Relaxed structures from a DFT study of an O vacancy near the interface of SiO2 on Si3N4

They can include metastable forms and reference structures, such as a clean host or a free molecule. Learned potentials proposed many of the starting structures, and made any amorphous part.

A periodic cell (H11N81O74Si97), relaxed in r2SCAN:
263
Lattice="11.3 0 0 0 11.3 0 0.0291 0.0511 25.4063" pbc="T T T"
O 6.258 10.147 0.122
Si 6.841 8.633 0.214
N 1.763 6.573 0.255
Si 3.19 9.754 0.31
O 8.904 5.97 0.376
N 10.657 7.917 0.395
O 10.439 10.616 0.358
O 4.82 5.838 0.621
Si 9.622 2.198 0.679
N 4.148 8.381 0.813
O 11.126 2.795 0.882
N 1.627 9.355 0.869
Si 6.007 4.797 0.99
Si 1.14 1.811 1.107
Si 3.282 3.756 1.146
N 3.754 11.159 1.094
N 8.31 3.098 1.245
Si 5.484 10.919 1.273
Si 9.967 6.65 1.38
N 4.942 3.482 1.517
N 6.224 1.062 1.557
O 2.497 2.445 1.728
Si 1.493 6.138 1.838
N 6.589 7.96 1.791
N 9.197 0.858 1.871
N 11.162 5.514 1.921
Si 10.531 11.088 1.946
Si 7.717 1.626 2.048
N 2.642 4.926 2.2
N 0.606 0.796 2.317
N 6.994 5.282 2.356
Si 5.005 8.431 2.357
Si 5.424 2.188 2.619
Si 1.272 9.203 2.57
Si 7.976 3.924 2.728
N 5.197 10.065 2.796
Si 7.341 6.909 2.912
N 9.098 7.095 2.876
N 10.923 9.716 2.877
Si 3.738 11.017 2.885
N 1.454 7.536 3.005
H 10.238 8.972 2.952
N 6.969 2.617 3.33
Si 10.939 4.625 3.386
H 3.549 6.954 3.446
N 2.364 10.174 3.514
N 4.275 1.271 3.598
N 0.832 3.434 3.705
N 9.435 3.87 3.671
Si 2.358 4.234 3.747
N 4.375 7.492 3.658
Si 0.656 1.71 3.865
H 9.653 1.843 4.077
N 10.411 1.327 4.492
Si 9.62 6.716 4.513
N 6.787 7.367 4.547
N 2.4 5.662 4.637
N 11.129 6 4.584
Si 1.319 6.91 4.653
N 1.927 1.152 4.909
N 3.41 3.526 4.91
Si 3.501 1.869 5.072
N 8.404 5.55 5.094
Si 5.206 7.204 5.131
Si 1.861 10.723 5.091
H 7.324 2.49 5.183
Si 8.992 4.008 5.402
N 0.293 10.42 5.663
Si 10.241 0.312 5.79
N 9.229 7.776 5.828
N 8.008 2.71 5.917
Si 3.268 4.981 5.888
Si 7.747 6.841 5.898
N 4.826 5.662 5.99
N 1.836 7.683 6.154
N 3.041 10.145 6.228
H 10.863 4.924 6.295
N 8.885 10.676 6.268
H 5.522 10.68 6.389
N 5.037 8.275 6.528
N 10.161 4.254 6.59
N 4.151 1.543 6.656
Si 3.326 8.519 6.763
Si 9.264 9.076 6.883
Si 4.255 11.137 6.949
N 10.703 0.846 7.322
N 2.241 5.155 7.312
Si 5.749 5.271 7.407
N 6.965 6.551 7.375
Si 0.333 10.638 7.371
Si 7.439 2.487 7.521
N 6.034 3.546 7.628
Si 1.797 6.783 7.693
N 7.669 9.155 7.743
Si 7.954 10.891 7.746
Si 6.296 8.135 7.838
N 6.772 0.868 7.902
N 10.737 9.281 7.937
N 1.61 0.207 8.138
Si 4.649 2.552 8.066
N 0.565 3.154 8.245
Si 10.23 3.788 8.197
N 3.132 7.681 8.289
Si 0.511 1.493 8.406
N 8.901 2.712 8.474
Si 1.936 4.064 8.595
N 4.197 10.85 8.679
N 4.863 5.546 8.829
N 3.241 3.087 8.862
N 0.561 6.948 8.911
Si 5.642 0.376 9.225
N 8.855 11.169 9.184
Si 0.224 8.6 9.284
Si 4.26 7.022 9.423
Si 2.579 10.966 9.424
N 10.199 4.855 9.546
N 5.582 8.155 9.453
Si 9.384 1.471 9.574
H 5.245 4.992 9.588
N 5.078 1.867 9.693
N 1.682 9.543 9.858
N 11.069 1.28 9.97
N 1.69 4.834 10.133
H 9.337 4.847 10.073
Si 0.221 5.736 10.175
N 6.446 10.656 10.292
Si 3.548 2.302 10.403
N 2.397 0.995 10.661
Si 8.032 11.19 10.674
Si 5.847 9.146 10.838
N 10.884 8.687 10.875
N 8.422 1.593 10.974
N 3.837 6.505 11.023
H 8.77 7.054 11.031
Si 2.901 5.027 11.331
Si 0.633 0.87 11.373
Si 1.153 9.215 11.456
N 3.654 3.485 11.696
N 11.143 6.249 11.817
Si 9.952 7.543 11.752
O 7.027 8.754 11.925
N 4.452 9.188 11.917
N 8.691 10.77 12.23
Si 3.745 7.65 12.312
N 0.933 10.68 12.273
N 2.012 8.014 12.392
Si 9.066 1.186 12.487
N 10.771 1.603 12.605
O 2.202 5.409 12.762
O 5.592 4.754 12.93
Si 1.126 6.612 12.923
Si 7.427 9.949 13.004
N 6.081 11.078 13.036
Si 4.51 3.55 13.244
N 9.608 8.171 13.309
Si 4.607 10.259 13.325
H 10.175 8.994 13.496
O 3.256 11.138 13.523
O 5.389 2.255 13.594
O 8.025 1.663 13.667
N 4.651 7.075 13.75
Si 1.696 10.749 13.795
Si 6.001 5.979 13.91
O 7.454 6.765 13.894
Si 6.497 1.163 13.958
Si 0.092 1.877 14.154
O 1.141 3.097 14.241
O 0.827 6.877 14.511
Si 8.418 7.953 14.521
O 0.926 0.57 14.629
O 3.575 3.758 14.6
O 1.518 9.423 14.672
N 7.573 9.456 14.657
N 4.854 9.575 14.922
O 10.217 2.093 15.224
Si 4.521 7.942 15.246
O 6.184 5.184 15.326
Si 2.24 3.302 15.432
O 6.399 0.554 15.477
Si 1.529 8.017 15.452
Si 6.301 10.214 15.66
O 3.052 7.63 15.828
O 9.146 7.763 15.952
O 2.455 1.884 16.248
O 5.649 7.438 16.329
O 1.547 4.37 16.491
Si 6.338 6.001 16.711
Si 10.258 1.963 16.828
O 10.545 5.82 16.892
O 0.83 8.25 16.883
Si 9.319 6.809 17.245
O 0.135 0.979 17.304
O 8.807 1.478 17.282
O 7.837 6.12 17.327
O 6.226 10.017 17.286
Si 1.742 0.907 17.384
Si 0.226 4.655 17.437
O 10.558 3.377 17.504
O 2.016 10.583 17.472
O 5.462 5.181 17.754
Si 1.265 9.262 18.09
O 4.703 2.822 18.39
O 7.297 3.31 18.509
Si 8.008 1.861 18.623
Si 5.821 3.949 18.72
O 9.665 7.544 18.663
Si 5.907 10.816 18.675
O 4.436 0.181 18.776
O 6.887 0.762 18.83
O 2.309 1.577 18.751
O 11.152 9.706 18.756
O 0.617 4.989 18.955
Si 3.873 1.658 19.156
O 2.176 8.417 19.162
Si 10.029 8.854 19.564
O 8.634 9.623 19.826
O 9.03 1.753 19.865
O 6.12 9.918 20.017
O 5.799 4.632 20.177
O 3.875 6.543 20.211
Si 2.564 7.484 20.451
Si 0.831 4.961 20.554
O 3.985 2.102 20.705
O 1.942 3.813 20.818
O 1.355 6.473 20.866
Si 7.468 9.918 20.931
Si 4.898 5.619 21.09
O 10.677 8.695 21.062
Si 9.155 1.045 21.313
O 10.8 4.548 21.423
O 10.394 11.319 21.419
O 7.836 0.088 21.59
Si 3.235 3.233 21.585
O 2.92 8.468 21.704
O 5.844 6.592 21.935
O 4.116 4.527 22.014
O 7.332 8.773 22.075
Si 10.919 9.952 22.092
O 9.492 2.296 22.288
O 1.188 10.291 22.336
Si 10.34 3.625 22.702
O 2.834 2.404 22.9
Si 6.833 7.438 22.881
Si 2.241 9.233 22.944
O 8.099 6.491 23.267
O 0.406 3.24 23.485
O 10.164 9.572 23.471
O 9.368 4.353 23.777
O 1.264 8.21 23.777
O 3.644 6.75 23.895
Si 2.153 5.984 24.017
Si 1.825 2.774 24.069
O 3.242 9.853 24.063
Si 8.306 5.377 24.439
N 6.095 7.779 24.39
H 9.496 1.746 24.725
O 1.572 1.463 24.993
O 2.677 3.894 25.017
O 6.881 4.762 24.97
Si 4.635 7.206 25.087
Si 9.915 9.325 25.05
O 8.394 8.933 25.258
Si 1.019 8.085 25.393

A periodic cell (H11N81O74Si97), relaxed in r2SCAN:
263
Lattice="11.3 0 0 0 11.3 0 0.0291 0.0511 25.4063" pbc="T T T"
N 1.318 6.628 0.12
O 6.156 10.18 0.112
Si 6.797 8.689 0.202
O 8.929 5.997 0.344
Si 3.179 9.748 0.309
O 10.454 10.702 0.305
N 10.524 8.065 0.426
Si 9.613 2.252 0.66
O 11.105 2.882 0.831
N 1.608 9.353 0.843
O 5.131 5.995 0.897
N 4.122 8.363 0.859
Si 1.151 1.914 0.963
Si 6.151 4.789 1.113
N 3.732 11.166 1.114
O 2.581 2.553 1.268
N 8.312 3.123 1.302
N 2.702 5.18 1.342
Si 5.462 10.964 1.299
Si 9.951 6.701 1.379
N 6.266 1.066 1.639
N 5.082 3.538 1.761
Si 1.396 6.225 1.765
N 6.652 8.048 1.821
N 9.26 0.897 1.853
Si 3.404 3.776 1.939
Si 10.61 11.148 1.892
N 11.128 5.524 1.965
Si 7.779 1.624 2.092
N 0.695 0.875 2.22
N 7.152 5.303 2.444
Si 5.032 8.46 2.384
Si 1.28 9.207 2.544
Si 5.536 2.177 2.759
Si 8.07 3.917 2.82
N 10.962 9.783 2.849
N 5.187 10.1 2.82
Si 7.405 6.965 2.94
N 9.156 7.152 2.912
H 10.244 9.071 2.946
Si 3.722 11.041 2.9
N 1.475 7.534 2.979
N 7.094 2.57 3.433
Si 11.011 4.608 3.421
H 3.66 6.894 3.447
N 2.371 10.156 3.512
N 4.274 1.316 3.656
N 0.895 3.394 3.692
N 9.53 3.828 3.737
N 4.424 7.508 3.687
Si 0.707 1.663 3.819
Si 2.498 3.983 3.929
H 9.727 1.834 4.089
N 10.469 1.254 4.449
N 2.525 5.583 4.51
Si 9.698 6.709 4.531
N 11.211 5.971 4.609
Si 1.418 6.839 4.606
N 6.849 7.373 4.582
N 1.951 1.096 4.915
N 8.481 5.538 5.109
Si 5.265 7.193 5.149
Si 1.889 10.67 5.103
Si 3.514 1.8 5.21
H 7.437 2.458 5.209
N 3.31 3.435 5.327
Si 9.068 4.001 5.454
N 0.326 10.368 5.68
Si 10.288 0.283 5.784
Si 7.814 6.821 5.917
N 9.299 7.754 5.856
N 8.089 2.698 5.967
Si 3.276 5.013 5.951
N 4.858 5.651 5.987
N 1.923 7.612 6.11
N 3.089 10.099 6.231
N 8.925 10.659 6.28
H 10.916 4.948 6.367
H 5.591 10.58 6.471
N 10.214 4.274 6.649
N 5.085 8.24 6.557
N 4.223 1.427 6.729
Si 3.374 8.474 6.756
Si 9.311 9.061 6.9
Si 4.315 11.04 7.003
N 10.754 0.836 7.31
N 2.221 5.19 7.332
Si 5.784 5.246 7.407
N 7.013 6.517 7.384
Si 0.371 10.624 7.384
Si 7.481 2.47 7.551
N 6.063 3.518 7.634
Si 1.798 6.803 7.71
N 7.715 9.129 7.756
Si 7.993 10.871 7.76
N 6.815 0.849 7.93
Si 6.347 8.102 7.855
N 10.773 9.275 7.96
Si 4.681 2.516 8.08
N 1.65 0.186 8.152
Si 10.268 3.775 8.245
N 0.601 3.138 8.277
N 3.143 7.689 8.298
Si 0.549 1.476 8.414
N 8.939 2.699 8.509
Si 1.966 4.063 8.601
N 4.232 10.791 8.732
N 4.877 5.537 8.814
N 3.277 3.087 8.86
N 0.57 6.954 8.932
Si 5.674 0.35 9.249
N 8.899 11.145 9.195
Si 0.239 8.602 9.318
Si 4.281 7.013 9.42
Si 2.608 10.944 9.448
N 5.619 8.125 9.46
Si 9.415 1.449 9.595
N 10.231 4.84 9.588
H 5.242 4.975 9.576
N 5.096 1.84 9.707
N 1.697 9.533 9.886
N 11.098 1.256 9.975
N 1.72 4.833 10.14
H 9.372 4.833 10.119
Si 0.251 5.733 10.196
N 6.488 10.626 10.301
Si 3.569 2.293 10.407
N 2.421 0.986 10.672
Si 8.072 11.158 10.684
Si 5.87 9.122 10.842
N 10.899 8.68 10.907
N 8.444 1.562 10.988
N 3.859 6.497 11.021
H 8.794 7.035 11.057
Si 2.929 5.02 11.339
Si 0.658 0.857 11.381
Si 1.172 9.207 11.482
N 3.678 3.478 11.7
N 11.173 6.242 11.837
Si 9.973 7.529 11.781
O 7.04 8.727 11.938
N 4.466 9.179 11.907
N 8.714 10.74 12.245
Si 3.766 7.639 12.312
N 0.949 10.674 12.289
N 2.037 8.007 12.411
Si 9.087 1.159 12.501
N 10.787 1.593 12.603
O 2.236 5.404 12.773
O 5.616 4.742 12.938
Si 1.155 6.602 12.94
Si 7.436 9.93 13.008
N 6.093 11.064 13.031
Si 4.534 3.538 13.248
N 9.624 8.149 13.34
Si 4.61 10.254 13.311
H 10.193 8.969 13.532
O 3.262 11.138 13.527
O 5.416 2.243 13.585
O 8.05 1.631 13.685
N 4.662 7.058 13.749
Si 1.701 10.748 13.814
Si 6.013 5.964 13.925
O 7.467 6.747 13.916
Si 6.513 1.145 13.958
Si 0.118 1.891 14.14
O 1.208 3.075 14.18
O 0.844 6.867 14.523
Si 8.421 7.942 14.541
O 0.907 0.562 14.64
O 3.61 3.741 14.614
O 1.525 9.421 14.69
N 7.571 9.441 14.66
N 4.846 9.56 14.898
O 10.267 2.21 15.208
Si 4.523 7.931 15.239
O 6.182 5.169 15.342
Si 2.254 3.289 15.416
O 6.391 0.536 15.474
Si 1.538 8.011 15.466
Si 6.287 10.195 15.64
O 3.061 7.622 15.837
O 9.128 7.773 15.985
O 2.421 1.87 16.242
O 5.658 7.435 16.316
O 1.534 4.366 16.45
Si 6.33 5.999 16.722
Si 10.239 2.009 16.806
O 10.512 5.794 16.857
O 0.824 8.225 16.892
O 8.737 1.591 17.156
O 0.067 0.956 17.261
O 7.826 6.109 17.345
Si 9.309 6.795 17.259
O 6.166 9.977 17.255
Si 1.676 0.895 17.367
Si 0.231 4.668 17.416
O 1.96 10.573 17.484
O 10.601 3.368 17.569
O 5.432 5.213 17.771
Si 1.203 9.254 18.103
O 4.632 2.845 18.335
Si 7.938 1.86 18.525
O 7.224 3.313 18.531
Si 5.832 10.81 18.614
O 4.37 0.198 18.714
O 6.824 0.75 18.702
O 2.235 1.585 18.728
Si 5.748 3.959 18.724
O 9.674 7.507 18.686
O 11.068 9.716 18.708
O 0.645 5.092 18.908
Si 3.808 1.673 19.099
O 2.059 8.408 19.222
Si 9.979 8.86 19.556
O 8.996 1.636 19.715
O 8.548 9.568 19.789
O 6.027 9.905 19.95
O 5.691 4.622 20.191
O 3.769 6.532 20.239
Si 0.734 4.974 20.517
Si 2.464 7.477 20.511
O 3.931 2.125 20.641
O 1.812 3.802 20.803
Si 7.366 9.872 20.872
O 1.271 6.451 20.967
Si 4.778 5.588 21.114
O 10.639 8.804 21.053
Si 8.983 1.052 21.221
O 10.634 4.573 21.289
O 7.708 0.052 21.502
O 10.296 0.149 21.458
Si 3.121 3.197 21.539
O 2.861 8.464 21.749
O 3.974 4.495 22.011
O 5.701 6.549 22.005
O 7.209 8.732 22.017
O 9.028 2.418 22.096
Si 10.88 10.075 22.075
O 1.17 10.417 22.246
Si 10.074 3.599 22.499
O 2.679 2.295 22.788
Si 6.733 7.425 22.879
Si 2.167 9.329 22.921
O 0.074 2.852 23.064
O 8.01 6.492 23.262
O 10.097 9.7 23.439
O 9.336 4.385 23.713
O 1.098 8.407 23.705
Si 1.493 2.708 23.774
O 3.213 9.853 24.06
O 1.918 4.2 24.316
O 3.647 6.321 24.273
Si 8.285 5.389 24.43
N 6.024 7.809 24.392
H 9.427 1.821 24.705
O 1.368 1.487 24.835
O 6.904 4.732 25.022
Si 9.828 9.446 25.015
Si 2.45 5.522 25.053
O 8.295 9.077 25.125
Si 4.693 7.143 25.224
Si 0.854 8.21 25.281

A periodic cell (H11N81O74Si97), relaxed in r2SCAN:
263
Lattice="11.3 0 0 0 11.3 0 0.0291 0.0511 25.4063" pbc="T T T"
O 6.295 10.166 0.123
Si 6.867 8.649 0.235
Si 3.198 9.742 0.295
O 10.491 10.614 0.32
O 9.001 5.91 0.359
N 1.793 6.49 0.377
N 10.715 7.879 0.424
Si 9.592 2.261 0.639
O 11.064 2.932 0.823
O 5.014 5.962 0.82
N 4.184 8.386 0.804
N 1.662 9.276 0.869
Si 1.13 2.006 0.986
Si 6.138 4.82 1.059
N 3.756 11.17 1.059
Si 3.427 4.025 1.175
N 8.285 3.127 1.265
Si 5.49 10.943 1.256
O 2.517 2.68 1.431
Si 10.006 6.63 1.405
N 6.236 1.084 1.562
N 5.035 3.56 1.601
N 9.239 0.898 1.816
N 6.624 8.001 1.828
Si 10.608 11.163 1.879
N 11.196 5.518 2.001
Si 1.511 6.174 2.001
Si 7.742 1.628 2.052
N 0.677 0.924 2.205
N 2.726 5.027 2.382
N 7.107 5.308 2.415
Si 5.022 8.45 2.371
Si 5.459 2.219 2.637
Si 1.287 9.217 2.57
Si 8.027 3.916 2.785
N 10.968 9.807 2.848
N 5.189 10.097 2.783
Si 7.387 6.95 2.945
N 9.144 7.125 2.894
H 10.253 9.094 2.949
Si 3.732 11.057 2.853
N 1.445 7.578 3.106
N 7.017 2.595 3.368
Si 10.978 4.619 3.447
H 3.633 6.898 3.456
N 2.372 10.212 3.494
N 4.253 1.328 3.567
N 0.892 3.437 3.72
N 9.485 3.845 3.721
N 4.395 7.518 3.688
Si 0.709 1.712 3.821
Si 2.39 4.269 3.86
H 9.719 1.853 4.072
N 10.466 1.287 4.441
Si 9.651 6.721 4.529
N 11.152 5.994 4.643
N 6.821 7.39 4.581
Si 1.326 6.935 4.747
N 2.401 5.685 4.764
N 1.951 1.153 4.908
N 3.432 3.542 5.005
Si 3.518 1.879 5.091
N 8.43 5.551 5.106
Si 1.892 10.725 5.089
H 7.382 2.468 5.198
Si 5.236 7.223 5.158
Si 9.021 4.013 5.442
N 0.327 10.403 5.663
Si 10.283 0.305 5.77
N 9.264 7.774 5.848
N 8.052 2.7 5.942
Si 7.782 6.842 5.92
Si 3.305 5 5.977
N 4.867 5.676 6.024
N 1.835 7.712 6.236
N 3.074 10.143 6.223
N 8.919 10.677 6.268
H 10.847 4.983 6.354
H 5.559 10.677 6.391
N 10.169 4.284 6.64
N 5.061 8.281 6.562
N 4.181 1.533 6.665
Si 3.348 8.527 6.805
Si 9.293 9.079 6.894
Si 4.289 11.129 6.949
N 10.738 0.849 7.304
N 2.281 5.174 7.391
Si 5.795 5.27 7.433
N 7.006 6.553 7.401
Si 0.359 10.633 7.37
Si 7.467 2.482 7.54
N 6.063 3.54 7.642
N 7.696 9.16 7.748
Si 7.985 10.895 7.746
Si 1.824 6.796 7.757
N 6.798 0.864 7.911
Si 6.329 8.135 7.858
N 10.759 9.284 7.952
N 1.634 0.201 8.143
Si 4.674 2.546 8.077
Si 10.252 3.788 8.235
N 0.587 3.153 8.266
N 3.167 7.69 8.335
Si 0.533 1.488 8.404
N 8.926 2.707 8.498
Si 1.956 4.058 8.637
N 4.222 10.838 8.681
N 3.265 3.08 8.879
N 4.907 5.538 8.854
N 0.58 6.949 8.957
Si 5.666 0.366 9.23
N 8.879 11.168 9.189
Si 0.234 8.606 9.307
Si 4.299 7.011 9.448
Si 2.601 10.96 9.43
N 5.62 8.142 9.471
Si 9.406 1.465 9.592
N 10.22 4.846 9.587
H 5.276 4.974 9.612
N 5.103 1.856 9.703
N 1.695 9.544 9.872
N 11.091 1.268 9.971
H 9.355 4.847 10.108
N 1.702 4.817 10.176
Si 0.241 5.73 10.212
N 6.468 10.647 10.3
Si 3.574 2.291 10.416
N 2.422 0.985 10.669
Si 8.054 11.178 10.679
Si 5.867 9.138 10.848
N 10.899 8.688 10.898
N 8.439 1.58 10.989
N 3.86 6.491 11.041
H 8.793 7.049 11.049
Si 0.655 0.859 11.374
Si 2.924 5.016 11.358
Si 1.174 9.211 11.471
N 3.678 3.474 11.712
N 11.161 6.248 11.847
Si 9.972 7.541 11.774
O 7.042 8.739 11.935
N 4.465 9.18 11.917
N 8.709 10.752 12.234
Si 3.763 7.64 12.322
N 0.952 10.675 12.284
N 2.033 8.009 12.408
Si 9.086 1.167 12.498
N 10.787 1.595 12.6
O 2.229 5.408 12.789
O 5.621 4.743 12.931
Si 1.148 6.608 12.943
Si 7.441 9.936 13.007
N 6.093 11.065 13.04
Si 4.543 3.538 13.252
N 9.622 8.165 13.33
Si 4.611 10.251 13.321
H 10.19 8.985 13.524
O 3.263 11.136 13.536
O 5.425 2.245 13.594
O 8.056 1.629 13.692
N 4.662 7.055 13.757
Si 1.701 10.745 13.811
Si 6.017 5.965 13.918
O 7.468 6.752 13.907
Si 6.518 1.144 13.967
Si 0.124 1.887 14.136
O 1.226 3.06 14.171
O 0.837 6.873 14.526
Si 8.426 7.944 14.533
O 0.902 0.554 14.638
O 3.621 3.743 14.619
O 1.526 9.42 14.69
N 7.579 9.443 14.657
N 4.851 9.551 14.905
O 10.28 2.214 15.21
Si 4.524 7.921 15.249
O 6.194 5.161 15.33
Si 2.266 3.275 15.411
O 6.395 0.532 15.482
Si 1.536 8.011 15.468
Si 6.293 10.19 15.638
O 3.058 7.62 15.841
O 9.14 7.764 15.97
O 2.445 1.853 16.232
O 5.648 7.408 16.332
O 1.535 4.339 16.449
Si 6.342 5.975 16.717
Si 10.256 1.994 16.805
O 10.523 5.779 16.843
O 0.824 8.224 16.895
O 8.761 1.545 17.152
Si 9.321 6.782 17.24
O 6.179 9.954 17.248
O 0.096 0.953 17.26
O 7.841 6.094 17.329
Si 1.703 0.883 17.363
Si 0.233 4.649 17.411
O 1.98 10.56 17.488
O 10.595 3.354 17.577
O 5.482 5.152 17.769
Si 1.23 9.239 18.11
O 4.692 2.799 18.351
Si 7.984 1.792 18.539
O 7.289 3.257 18.576
Si 5.845 10.773 18.613
O 4.386 0.163 18.727
O 6.844 0.708 18.71
O 2.269 1.576 18.721
Si 5.811 3.912 18.736
O 9.682 7.497 18.664
O 11.107 9.696 18.744
O 0.65 5.078 18.901
Si 3.839 1.644 19.107
O 2.107 8.38 19.204
Si 9.986 8.838 19.546
O 9.064 1.503 19.7
O 8.565 9.574 19.761
O 6.035 9.848 19.936
O 5.745 4.591 20.195
O 3.83 6.51 20.233
Si 0.758 4.957 20.507
Si 2.515 7.446 20.491
O 3.948 2.097 20.652
O 1.848 3.791 20.779
Si 7.378 9.842 20.85
O 1.313 6.429 20.946
Si 4.84 5.57 21.112
O 10.601 8.733 21.056
Si 8.985 0.989 21.233
O 10.66 4.546 21.28
Si 3.152 3.193 21.529
O 7.683 11.323 21.49
O 10.259 0.063 21.589
O 2.906 8.432 21.728
O 8.976 2.404 22.032
O 4.019 4.481 22.004
O 5.79 6.512 21.996
O 7.268 8.705 21.999
Si 10.848 9.955 22.127
O 1.132 10.251 22.338
Si 10.056 3.55 22.452
O 2.692 2.335 22.802
Si 6.811 7.402 22.872
O 11.313 2.691 22.968
Si 2.192 9.194 22.953
O 8.108 6.503 23.265
O 10.139 9.479 23.494
Si 1.432 2.766 23.691
O 9.347 4.334 23.687
O 1.275 8.142 23.782
O 1.657 4.38 24.002
O 3.221 9.823 24.049
O 3.712 6.404 24.078
Si 8.343 5.377 24.421
N 6.109 7.799 24.386
H 9.439 1.807 24.686
Si 2.659 5.363 24.838
O 1.423 1.64 24.856
O 6.914 4.8 24.984
Si 4.708 7.178 25.136
Si 9.961 9.287 25.085
O 8.439 8.903 25.34
Si 1.073 7.986 25.372
